Relaxed structures: amorphous SiO2/HfO2 with an oxide layer of 50% Ga and 50% Ge

Each slab has the added oxide between SiO2 below and HfO2 above. Learned potentials melted, quenched and relaxed it. DFT then relaxed only its middle, for up to 12 steps.

A slab (Ga4Ge4Hf24O110Si24), relaxed in r2SCAN:
166
Lattice="10.5 0 0 0 10.5 0 0 0 29" pbc="T T F"
O 3.78 10.468 5.338
O 1.109 0.936 5.417
O 9.047 0.356 5.627
O 6.567 9.819 5.597
O 8.426 7.992 5.755
Si 2.573 0.771 6.098
Si 8.095 9.594 6.129
Si 10.237 1.318 6.252
O 10.096 2.97 6.262
O 6.473 6.124 6.254
Si 5.128 10.182 6.262
O 3.135 2.263 6.436
O 8.878 5.301 6.501
Si 7.968 6.648 6.611
O 5.051 3.951 6.781
O 5.435 1.147 6.944
O 4.681 8.892 7.147
Si 4.541 2.48 7.232
Si 9.962 4.317 7.224
Si 5.628 5.337 7.404
O 0.673 5.413 7.503
O 2.347 10.496 7.533
O 8.275 9.634 7.742
O 10.433 0.871 7.806
O 2.32 7.533 7.922
O 4.578 6.407 8.012
O 7.896 7.128 8.18
Si 3.906 7.888 8.161
Si 0.96 6.769 8.397
O 10.276 7.886 8.385
Si 1.273 0.52 8.637
O 6.603 4.826 8.603
O 9.624 3.639 8.671
Si 8.754 8.41 8.694
O 4.354 2.448 8.839
O 2.373 4.19 9.349
O 1.88 1.749 9.466
Si 3.066 2.788 9.749
O 4.267 8.307 9.722
O 1.005 9.915 9.743
O 1.021 6.328 9.965
Si 9.022 3.492 10.162
Si 6.653 5.034 10.215
O 7.996 2.256 10.287
O 8.684 8.704 10.31
O 8.268 4.977 10.447
Si 2.149 5.32 10.474
O 3.584 5.99 10.6
O 6.133 6.528 10.574
Si 4.664 7.147 10.81
O 5.946 3.881 11.087
O 3.513 2.909 11.302
Si 0.866 10.22 11.319
O 10.04 3.649 11.42
Ga 6.644 2.243 11.522
O 10.138 0.687 11.74
Si 9.376 8.382 11.773
O 0.468 8.739 11.849
O 2.211 0.356 11.949
O 1.816 4.746 11.952
O 5.522 0.977 12.251
Ga 9.37 5.136 12.276
O 9.237 6.904 12.288
O 4.558 7.46 12.402
Si 2.978 3.779 12.57
O 8.767 9.287 13.064
O 7.728 1.9 13.179
O 7.793 4.703 13.152
O 3.972 4.851 13.32
Si 2.272 0.987 13.454
Hf 9.537 0.796 13.614
O 2.423 2.632 13.566
Si 3.975 6.483 13.578
Si 5.199 0.563 13.764
O 2.431 6.99 13.758
O 3.616 0.338 14.066
Ge 8.033 3.342 14.115
O 10.434 5.277 14.073
O 0.915 0.582 14.213
O 5.888 9.72 14.403
O 9.716 2.726 14.504
Ge 1.011 6.574 14.613
O 5.576 1.79 14.836
Ga 8.982 8.577 14.799
O 4.803 6.846 14.914
O 0.153 7.952 15.141
O 8.769 10.388 15.416
O 7.739 7.493 15.636
O 8.021 4.041 15.747
Hf 5.842 8.304 15.706
Hf 10.168 4.219 15.853
O 1.473 5.51 16.035
Si 4.876 2.088 16.255
O 3.83 3.282 16.262
O 4.154 0.751 16.883
O 0.805 3.229 17.093
O 6.074 2.493 17.298
Hf 2.594 4.366 17.304
O 6.964 9.131 17.348
Hf 8.632 0.188 17.428
O 4.551 8.523 17.409
Ga 7.608 3.815 17.526
O 9.474 5.499 17.46
O 6.736 5.576 17.521
O 0.184 0.359 17.623
O 9.438 8.753 17.591
O 8.792 2.243 17.708
O 3.858 5.957 17.768
Hf 8.18 7.145 17.766
Ge 3.167 0.514 18.311
Ge 3.215 7.609 18.266
O 2.38 9.45 18.476
O 1.489 7.267 18.574
O 2.175 1.793 18.831
Hf 0.16 2.089 18.873
Hf 0.327 9.148 18.969
O 7.026 0.399 19.084
O 1.88 4.578 19.1
Hf 5.525 5.547 19.124
Hf 5.871 9.158 19.077
Hf 0.225 5.56 19.21
O 7.087 3.897 19.346
O 6.842 7.38 19.291
Hf 6.091 2.196 19.351
O 4.473 0.372 19.541
O 4.558 3.777 19.547
O 9.608 7.33 19.584
O 9.696 0.318 19.7
O 9.792 3.832 19.661
O 4.302 7.486 19.69
O 0.327 2.115 21.281
O 5.58 2.115 21.287
O 0.331 5.611 21.28
O 5.58 5.616 21.288
O 0.329 9.112 21.281
O 5.583 9.112 21.286
O 3.055 2.117 21.483
O 8.3 2.116 21.475
O 3.053 5.618 21.482
O 8.303 5.618 21.474
O 3.052 9.119 21.483
O 8.304 9.116 21.475
Hf 4.168 0.367 21.775
Hf 9.418 0.367 21.763
Hf 4.169 3.869 21.772
Hf 9.417 3.866 21.761
Hf 4.167 7.369 21.774
Hf 9.419 7.367 21.762
Hf 1.581 2.116 22.868
Hf 6.834 2.114 22.869
Hf 1.581 5.614 22.868
Hf 6.836 5.617 22.869
Hf 1.579 9.115 22.869
Hf 6.837 9.113 22.869
O 0.288 0.366 23.236
O 5.542 0.365 23.244
O 0.288 3.867 23.236
O 5.541 3.869 23.244
O 0.287 7.366 23.236
O 5.541 7.371 23.244
O 2.728 0.367 23.298
O 7.984 0.365 23.291
O 2.729 3.867 23.296
O 7.982 3.867 23.288
O 2.727 7.367 23.297
O 7.984 7.365 23.292

A slab (Ga4Ge4Hf24O110Si24), relaxed in r2SCAN:
166
Lattice="10.5 0 0 0 10.5 0 0 0 29" pbc="T T F"
O 0.8 4.905 5.326
O 2.121 7.28 5.31
O 3.674 9.359 5.616
O 4.831 1.484 5.72
O 0.813 2.128 5.672
O 10.127 7.461 5.681
O 3.021 3.514 5.787
Si 0.868 6.426 5.894
O 6.137 9.443 5.951
Si 1.425 3.586 6.075
O 0.05 10.174 6.085
Si 4.831 10.38 6.194
Si 3.241 7.932 6.282
Si 4.372 2.923 6.476
O 5.405 4.219 6.46
O 4.287 6.705 6.467
Si 9.913 8.779 6.635
O 6.742 6.724 6.703
Si 0.687 0.964 6.822
Si 6.857 8.357 6.947
O 8.355 8.876 6.865
Si 5.452 5.758 7.074
O 1.055 6.288 7.513
O 2.126 0.716 7.564
O 1.073 3.748 7.65
O 2.691 8.242 7.8
O 4.603 10.493 7.786
O 10.264 1.556 8.045
O 4.023 2.496 8.019
O 0.096 8.623 8.097
Si 3.498 0.993 8.417
Si 1.317 7.613 8.403
O 6.269 8.581 8.433
O 5.309 5.519 8.68
Si 0.381 2.865 8.805
O 1.605 2.462 9.738
O 7.018 0.167 9.758
O 9.925 3.764 9.752
Si 6.706 9.093 9.902
O 3.319 0.696 10.014
O 1.48 7.453 9.969
Si 5.273 5.708 10.27
O 3.836 6.395 10.503
O 8.109 8.407 10.45
O 6.667 6.407 10.687
O 9.35 6.013 10.832
Si 2.292 1.611 10.894
O 6.643 2.446 10.902
Si 10.327 4.736 11
O 1.409 5.153 11.003
Si 2.317 6.512 10.972
Si 7.368 1.027 11.078
O 5.579 8.929 11.106
Si 8.092 6.96 11.203
O 8.939 1.07 11.339
O 5.252 4.467 11.283
O 1.078 1.067 11.871
O 2.933 2.581 11.993
Si 6.223 3.469 12.072
Ga 10.057 0.048 12.307
O 0.402 8.97 12.283
O 6.609 0.41 12.391
O 2.4 7.234 12.41
O 10.217 3.959 12.452
Si 5.581 9.666 12.578
O 7.662 3.972 12.654
O 8.139 7.159 12.806
O 4.045 10.155 12.959
Si 1.215 7.98 13.205
O 5.337 2.985 13.341
Hf 1.446 2.636 13.355
Si 8.898 3.697 13.716
O 0.296 6.811 13.791
O 6.172 8.881 13.848
O 9.186 10.413 13.967
O 10.014 2.49 14.214
Ge 9.114 6.702 14.208
O 1.814 0.954 14.442
O 2.812 3.616 14.404
Ge 3.273 0.028 14.474
O 1.993 8.699 14.521
Si 4.325 3.111 14.577
O 9.072 5.033 14.605
Ga 7.781 9.268 14.578
O 7.813 2.838 14.942
Ga 8.942 1.319 15.23
O 4.316 1.568 15.245
O 8.583 7.838 15.384
O 5.007 4.107 15.69
O 7.62 0.097 15.901
O 3.808 9.707 15.938
O 3.862 6.903 16.14
Ge 2.411 7.877 16.062
Ga 6.781 3.672 16.206
O 1.218 6.597 16.405
O 7.621 5.258 16.731
O 9.646 1.419 17.141
Hf 4.52 0.7 17.157
O 6.268 1.906 17.297
Hf 4.159 5.401 17.386
O 1.925 8.941 17.49
O 2.52 1.184 17.637
O 2.573 4.042 17.627
O 9.885 4.235 17.709
O 9.481 9.518 17.833
Hf 0.727 0.264 17.923
Hf 7.808 0.297 17.868
Hf 0.966 5.383 17.936
O 5.943 9.813 17.87
O 5.817 4.244 17.989
Ge 7.159 5.567 18.362
O 5.58 6.602 18.443
O 2.889 6.374 18.655
O 7.889 7.066 19.024
O 4.404 1.55 19.133
Hf 2.604 2.752 19.217
Hf 9.609 2.996 19.163
O 0.457 6.946 19.183
O 0.677 1.681 19.332
O 7.883 1.802 19.279
Hf 5.967 2.784 19.305
Hf 2.324 8.102 19.322
Hf 9.472 8.235 19.328
Hf 5.998 8.38 19.262
O 7.729 4.381 19.672
O 4.135 9.033 19.712
O 0.759 9.519 19.74
O 4.182 4.01 19.822
O 0.874 4.172 19.777
O 7.711 9.514 19.75
O 2.479 3.013 21.395
O 5.976 3.015 21.397
O 9.478 3.009 21.399
O 2.478 8.261 21.411
O 5.977 8.262 21.412
O 9.477 8.258 21.41
O 2.479 0.287 21.599
O 5.981 0.287 21.601
O 9.479 0.282 21.604
O 2.478 5.539 21.596
O 5.984 5.539 21.601
O 9.481 5.537 21.597
Hf 0.729 4.424 21.881
Hf 4.229 4.427 21.881
Hf 7.731 4.425 21.885
Hf 0.73 9.673 21.895
Hf 4.229 9.674 21.895
Hf 7.728 9.672 21.897
Hf 2.48 1.763 22.981
Hf 5.98 1.763 22.982
Hf 9.48 1.758 22.983
Hf 2.48 7.006 22.991
Hf 5.981 7.008 22.992
Hf 9.481 7.005 22.991
O 0.73 0.615 23.413
O 4.23 0.616 23.412
O 7.73 0.613 23.417
O 0.732 3.053 23.352
O 4.226 3.055 23.352
O 7.725 3.052 23.354
O 0.729 5.859 23.412
O 4.229 5.86 23.411
O 7.735 5.859 23.415
O 0.73 8.3 23.367
O 4.228 8.3 23.367
O 7.725 8.299 23.368

A slab (Ga4Ge4Hf24O110Si24), relaxed in r2SCAN:
166
Lattice="10.5 0 0 0 10.5 0 0 0 29" pbc="T T F"
O 8.537 1.519 5.299
O 7.627 9.33 5.335
O 7.318 6.586 5.401
O 9.685 7.836 5.531
O 0.241 3.421 5.642
O 8.149 4.062 5.574
O 1.026 5.926 5.805
O 5.529 4.662 5.946
Si 7.677 0.293 6.03
Si 9.214 2.897 5.958
Si 8.112 7.9 5.965
Si 7.079 5.138 6.136
O 2.837 4.144 6.193
Si 1.261 4.443 6.443
Si 0.442 7.311 6.384
O 6.146 0.677 6.463
O 1.574 8.473 6.65
Si 4.309 4.074 6.872
O 4.557 2.524 7.184
O 8.451 0.153 7.448
O 9.367 2.627 7.556
O 7.882 7.853 7.586
O 7.405 5.312 7.727
Si 5.653 1.527 7.783
O 10.353 6.924 7.835
O 3.285 7.091 7.948
Si 2.449 8.462 8.033
O 0.984 4.418 8.063
Si 8.473 1.536 8.316
O 4.376 4.827 8.306
O 7.002 2.208 8.386
O 3.362 9.729 8.381
Si 7.291 6.694 8.576
O 5.745 7.101 8.724
Si 4.351 6.326 8.882
O 5.316 0.596 9.034
Si 0.002 7.774 9.272
O 1.512 8.305 9.328
O 9.552 9.07 9.39
Si 3.962 0.022 9.633
Si 0.639 4.139 9.617
O 8.935 1.09 9.798
O 0.666 2.559 9.838
O 3.019 1.294 9.894
O 7.879 6.544 10.029
O 9.658 4.561 10.166
O 3.981 6.198 10.448
Si 9.594 10.275 10.468
O 1.755 4.823 10.586
O 10.305 6.939 10.652
Ge 1.563 1.473 10.797
O 0.638 0.042 10.913
Si 9.086 5.895 10.886
O 4.229 9.667 10.977
Si 3.131 5.163 11.345
O 3.973 3.808 11.676
O 8.89 9.839 11.821
O 4.777 1.406 12.18
Si 4.889 10.281 12.345
O 2.11 2.037 12.356
O 8.431 5.772 12.359
O 6.453 9.97 12.403
Si 3.665 2.488 12.557
O 2.908 5.829 12.813
Si 7.902 9.872 13.084
O 5.348 7.382 13.159
Hf 7.18 6.679 13.617
O 4.071 9.851 13.646
O 8.107 8.377 13.751
O 8.326 0.694 13.948
Ge 4.1 6.432 13.924
O 3.766 2.757 14.16
O 5.421 5.338 14.555
Si 8.473 1.693 15.218
O 3.01 6.999 15.171
O 6.467 9.772 15.187
O 9.949 2.35 15.254
O 7.328 2.865 15.326
O 0.463 5.177 15.259
O 7.806 5.877 15.386
Ga 4.621 9.72 15.351
Si 3.752 2.409 15.713
O 0.468 7.878 15.66
O 2.561 9.573 15.734
Si 2.032 8.019 15.969
Hf 6.374 4.429 16.08
Hf 9.703 6.375 16.118
O 4.577 1.087 16.224
O 2.219 2.013 16.227
Hf 0.649 3.525 16.244
O 4.282 3.788 16.417
O 8.414 0.745 16.586
O 4.802 8.3 16.606
Ge 7.477 9.738 16.56
O 8.562 8.399 16.911
Ga 2.125 0.253 17.073
O 9.347 4.398 17.124
O 2.143 7.894 17.636
O 5.98 5.578 17.797
O 0.509 10.263 17.77
O 2.001 4.588 17.852
O 5.974 2.836 17.963
O 10.368 6.541 18.023
O 6.326 10.061 17.966
O 0.369 2.642 18.131
Ga 4.901 1.161 18.203
Hf 4.083 8.353 18.322
O 3.491 10.325 18.339
Hf 4.078 4.478 18.478
Hf 10.043 8.504 18.503
Ga 9.983 1.032 18.733
O 3.556 2.421 18.846
Ge 9.498 3.949 18.812
O 3.641 6.469 18.984
O 8.664 2.37 19.149
O 8.902 10.123 19.248
Hf 1.611 6.127 19.368
O 8.101 7.758 19.473
O 8.062 4.721 19.576
Hf 6.762 6.265 19.583
Hf 1.793 2.862 19.712
Hf 6.829 2.901 19.722
Hf 7.096 9.573 19.762
O 5.568 8.084 19.946
O 5.908 1.01 20.024
O 0.235 4.474 20.009
O 5.558 4.511 20.137
O 0.557 7.858 20.088
O 0.563 1.254 20.219
O 2.803 4.535 20.189
O 1.587 2.769 21.81
O 6.834 2.774 21.789
O 1.585 6.274 21.812
O 6.832 6.278 21.791
O 1.586 9.776 21.811
O 6.832 9.785 21.788
O 4.305 2.776 21.993
O 9.559 2.771 21.997
O 4.303 6.278 21.989
O 9.56 6.274 22
O 4.303 9.777 21.991
O 9.559 9.773 21.995
Hf 0.177 1.022 22.292
Hf 5.422 1.027 22.272
Hf 0.174 4.522 22.294
Hf 5.421 4.527 22.273
Hf 0.175 8.025 22.294
Hf 5.42 8.029 22.27
Hf 2.841 2.773 23.392
Hf 8.082 2.772 23.378
Hf 2.841 6.275 23.392
Hf 8.082 6.275 23.379
Hf 2.841 9.775 23.392
Hf 8.083 9.776 23.376
O 6.79 1.031 23.748
O 6.789 4.529 23.746
O 6.79 8.034 23.741
O 1.546 1.027 23.769
O 3.99 1.024 23.809
O 9.232 1.021 23.811
O 1.544 4.524 23.769
O 3.989 4.526 23.807
O 9.228 4.522 23.81
O 1.546 8.026 23.769
O 3.99 8.025 23.808
O 9.23 8.025 23.812

A slab (Ga4Ge4Hf24O110Si24), relaxed in r2SCAN:
166
Lattice="10.5 0 0 0 10.5 0 0 0 29" pbc="T T F"
O 0.289 7.352 5.34
O 8.168 8.371 5.339
O 7.539 0.433 5.499
O 8.546 5.795 5.548
O 2.95 8.216 5.545
O 5.524 9.154 5.47
O 7.878 3.098 5.874
Si 9.219 7.242 5.873
Si 7.068 9.426 5.94
O 3.415 0.221 6.201
O 10.325 4.081 6.245
Si 4.06 9.236 6.2
O 9.895 1.526 6.267
Si 1.636 7.568 6.267
Si 8.265 1.59 6.376
O 1.94 2.366 6.394
Si 8.732 4.411 6.367
Si 0.412 2.685 6.81
O 2.099 6.208 7.039
Si 2.875 1.327 7.245
O 9.375 7.399 7.491
O 1.203 8.597 7.456
O 7.112 9.356 7.572
O 4.313 8.902 7.751
O 4.19 2.051 7.89
O 8.316 4.594 7.911
O 7.849 1.303 7.954
O 9.588 9.929 8.204
Si 10.303 8.498 8.254
O 1.874 0.763 8.435
O 0.317 2.795 8.439
O 5.764 4.244 8.44
O 3.12 4.274 8.465
Si 2.657 5.803 8.514
Si 8.041 10.284 8.54
Si 4.426 3.384 8.793
Si 7.175 4.755 9.022
O 3.954 6.67 8.97
Si 4.024 8.296 9.209
Si 1.066 1.71 9.491
O 1.567 6.034 9.633
O 7.108 6.285 9.563
O 10.338 7.954 9.768
O 2.773 8.999 9.919
O 7.545 9.969 10.062
O 7.637 3.796 10.285
O 9.756 5.295 10.291
O 5.346 8.466 10.263
O 1.677 2.857 10.412
O 4.537 3.188 10.393
Si 0.282 6.538 10.421
O 0.764 0.406 10.512
Ga 6.204 6.769 11.018
Si 2.105 10.046 11.044
Si 6.373 9.557 11.12
Si 8.847 4.32 11.185
O 3.191 0.643 11.41
Si 4.558 4.058 11.78
O 5.499 5.37 11.791
O 5.816 0.251 11.933
O 9.679 3.128 12.042
O 0.55 6.814 11.956
Ga 1.377 3.154 12.098
O 3.072 4.645 12.156
O 6.826 8.255 12.191
O 1.807 9.073 12.289
Ga 4.351 1.226 12.644
O 8.515 5.123 12.585
O 4.981 2.961 12.906
Si 1.075 7.852 13.068
O 0.657 4.575 13.337
Si 9.587 4.199 13.425
O 2.268 2.552 13.508
O 10.293 8.504 13.81
Si 6.504 8.247 13.938
O 4.984 8.773 13.985
Hf 2.623 4.46 14.155
O 1.968 7.077 14.159
O 6.652 6.737 14.44
O 4.235 0.843 14.455
O 7.397 9.249 14.813
O 9.112 3.86 14.895
O 9.447 0.203 15.045
O 7.124 1.434 14.961
O 4.036 5.926 15.021
O 1.634 10.346 15.113
Ge 0.102 9.41 15.279
Ge 4.359 9.79 15.29
Si 7.906 0.158 15.519
O 6.248 4.138 15.53
O 3.649 3.322 15.571
Ge 5.707 5.768 15.625
Hf 5.481 2.313 15.675
O 1.377 5.08 15.902
O 1.034 2.655 16.05
Hf 2.471 6.986 16.185
O 3.443 8.682 16.228
Ge 1.506 1.024 16.404
O 0.323 8.059 16.427
O 5.349 0.065 16.513
Hf 10.133 4.001 16.567
Ga 2.572 3.84 16.92
O 7.919 0.123 17.185
O 6.056 6.417 17.222
O 0.217 0.279 17.274
O 3.381 5.473 17.436
O 2.838 1.387 17.484
O 5.831 2.275 17.673
O 9.587 5.636 17.7
O 9.488 3.014 18.185
O 1.898 7.279 18.217
Hf 6.178 0.194 18.358
Hf 10.414 7.453 18.386
O 1.635 3.761 18.546
Hf 9.536 0.556 18.842
O 6.016 8.853 18.836
O 9.623 9.112 18.997
Hf 6.148 6.977 19.122
Hf 2.605 5.609 19.259
Hf 2.573 2.073 19.366
Hf 5.707 3.001 19.527
O 3.907 3.774 19.529
O 7.32 4.052 19.549
Hf 9.165 4.619 19.468
O 7.606 0.976 19.681
O 4.473 1.159 19.743
O 0.797 1.147 19.802
O 0.543 5.943 19.844
O 4.368 6.37 19.849
O 7.998 6.421 19.758
O 2.507 2.401 21.48
O 6.003 2.398 21.478
O 9.507 2.396 21.478
O 2.499 7.649 21.474
O 6.006 7.647 21.476
O 9.508 7.646 21.476
O 2.505 5.123 21.669
O 6.006 5.121 21.669
O 9.506 5.118 21.665
O 2.506 10.375 21.67
O 6.006 10.371 21.668
O 9.506 10.371 21.667
Hf 0.757 0.991 21.961
Hf 4.257 0.992 21.962
Hf 7.756 0.989 21.96
Hf 0.755 6.241 21.958
Hf 4.255 6.239 21.957
Hf 7.758 6.238 21.958
Hf 2.505 3.656 23.062
Hf 6.005 3.654 23.061
Hf 9.506 3.654 23.06
Hf 2.504 8.903 23.058
Hf 6.005 8.904 23.058
Hf 9.506 8.903 23.059
O 0.756 2.363 23.433
O 4.256 2.364 23.434
O 7.755 2.362 23.43
O 0.755 7.612 23.432
O 4.252 7.614 23.425
O 7.758 7.612 23.428
O 0.753 4.805 23.487
O 4.255 4.806 23.487
O 7.757 4.804 23.488
O 0.754 10.054 23.488
O 4.256 10.054 23.487
O 7.755 10.053 23.487

A slab (Ga4Ge4Hf24O110Si24), relaxed in r2SCAN:
166
Lattice="10.5 0 0 0 10.5 0 0 0 29" pbc="T T F"
O 8.62 4.161 5.272
O 0.747 5.16 5.43
O 5.714 4.137 5.464
O 2.702 7.331 5.557
O 5.277 7.773 5.744
O 3.892 2.138 5.892
Si 7.195 4.681 5.942
O 7.341 6.293 5.881
Si 10.064 4.243 6.091
Si 2.022 5.938 6.147
O 3.81 9.864 6.069
O 3.202 4.806 6.18
Si 4.367 3.67 6.315
Si 3.845 8.242 6.312
O 0.061 2.708 6.441
O 7.486 8.92 6.53
Si 6.628 7.547 6.598
O 9.301 0.423 6.71
Si 3.911 0.792 6.85
O 9.757 8.275 7.443
Si 8.727 9.537 7.361
O 7.202 4.192 7.48
O 9.688 4.899 7.543
O 1.394 6.51 7.529
Si 9.943 1.676 7.565
O 5.21 1.019 7.846
O 2.667 0.768 7.861
O 4.679 3.568 7.904
O 3.847 7.892 7.916
O 6.277 7.185 8.165
Si 0.535 7.675 8.25
Si 8.517 4.153 8.4
O 8.979 2.593 8.517
O 1.433 8.998 8.494
O 0.371 0.977 8.696
Si 5.148 2.332 8.832
O 8.257 10.079 8.812
Si 1.675 0.043 8.898
Si 4.896 7.31 9.022
O 6.549 2.567 9.601
O 10.497 7.077 9.649
O 8.3 4.976 9.74
O 4.264 5.972 9.706
O 4.043 2.205 9.999
O 5.106 8.355 10.257
O 2.333 0.059 10.356
Si 8.444 9.963 10.437
O 10.044 9.993 10.757
O 1.871 5.863 10.986
O 7.664 0.728 11.119
Si 7.024 2.216 11.122
Si 3.473 5.71 11.119
Si 0.44 6.59 11.115
O 7.99 8.543 11.157
Si 8.38 4.933 11.353
Si 4.157 2.648 11.553
O 8.045 3.364 11.65
O 3.809 4.226 11.656
O 9.874 5.508 11.728
Si 4.718 8.303 11.84
Si 2.698 0.162 11.919
O 7.34 6.084 11.873
O 5.68 2.329 12.042
O 3.917 6.919 12.116
O 0.369 7.869 12.12
Si 0.038 9.474 12.23
O 3.132 1.671 12.34
O 3.905 9.625 12.252
Si 7.484 7.62 12.411
O 1.387 10.204 12.722
O 6.037 8.247 12.795
O 9.32 9.825 13.197
O 8.684 4.584 13.847
O 8.31 7.475 13.877
O 0.958 5.933 14.144
Ga 9.645 6.061 14.293
O 3.825 4.975 14.393
Ga 9.132 0.516 14.521
O 0.111 1.562 14.524
O 7.793 1.79 14.617
Ge 8.01 3.455 14.978
Ge 2.195 5.125 15.013
O 1.831 3.473 15.489
O 6.574 4.199 15.648
O 5.756 7.123 15.642
Ge 0.417 2.566 15.849
Ga 4.795 8.687 15.936
O 9.192 9.76 15.928
Hf 4.945 5.242 15.988
Hf 7.888 8.125 15.971
O 3.241 9.579 15.983
O 9.38 6.508 16.114
O 6.415 9.591 16.116
O 9.449 3.604 16.209
O 2.813 5.903 16.513
O 0.537 1.585 17.328
O 4.136 3.741 17.596
Hf 9.492 5.179 17.731
O 4.606 0.919 17.775
O 7.993 1.089 17.806
O 7.65 6.5 17.876
O 4.638 8.813 17.939
O 8.117 8.998 17.909
O 1.017 9.321 17.92
Hf 2.966 10.174 17.865
O 0.9 4.334 17.958
O 5.016 6.011 18.035
Hf 9.726 10.427 17.961
O 7.757 4.104 18.143
Hf 6.333 10.415 18.135
Ga 2.711 4.973 18.17
Ge 6.492 5.309 18.761
O 2.543 1.395 19.108
O 9.969 6.7 19.051
Hf 4.376 2.491 19.164
O 2.636 6.621 19.171
Hf 0.914 2.681 19.285
Hf 8.025 2.452 19.383
Hf 4.509 7.54 19.447
Hf 1.048 7.944 19.404
O 9.813 1.346 19.521
Hf 8.09 7.771 19.465
O 6.227 1.458 19.561
O 2.725 3.869 19.817
O 6.02 3.947 19.831
O 9.671 3.896 19.79
O 2.857 9.092 19.782
O 6.361 9.148 19.804
O 9.752 9.153 19.835
O 6.376 6.595 20.031
O 0.993 2.744 21.479
O 4.491 2.749 21.476
O 8 2.744 21.478
O 0.996 7.993 21.486
O 4.495 7.997 21.484
O 8.004 7.992 21.487
O 0.992 0.021 21.682
O 4.493 0.023 21.676
O 7.996 0.019 21.68
O 0.994 5.271 21.679
O 4.496 5.276 21.672
O 7.996 5.272 21.676
Hf 2.745 4.161 21.96
Hf 6.245 4.162 21.959
Hf 9.745 4.159 21.964
Hf 2.742 9.409 21.969
Hf 6.243 9.41 21.968
Hf 9.745 9.407 21.973
Hf 0.993 1.498 23.067
Hf 4.492 1.499 23.061
Hf 7.994 1.496 23.065
Hf 0.996 6.744 23.071
Hf 4.497 6.745 23.066
Hf 7.998 6.743 23.07
O 2.742 2.794 23.435
O 6.242 2.792 23.43
O 9.743 2.792 23.44
O 2.744 8.041 23.443
O 6.247 8.041 23.44
O 9.748 8.039 23.449
O 2.744 0.353 23.491
O 6.241 0.352 23.489
O 9.742 0.351 23.495
O 2.749 5.598 23.488
O 6.245 5.599 23.487
O 9.745 5.597 23.492
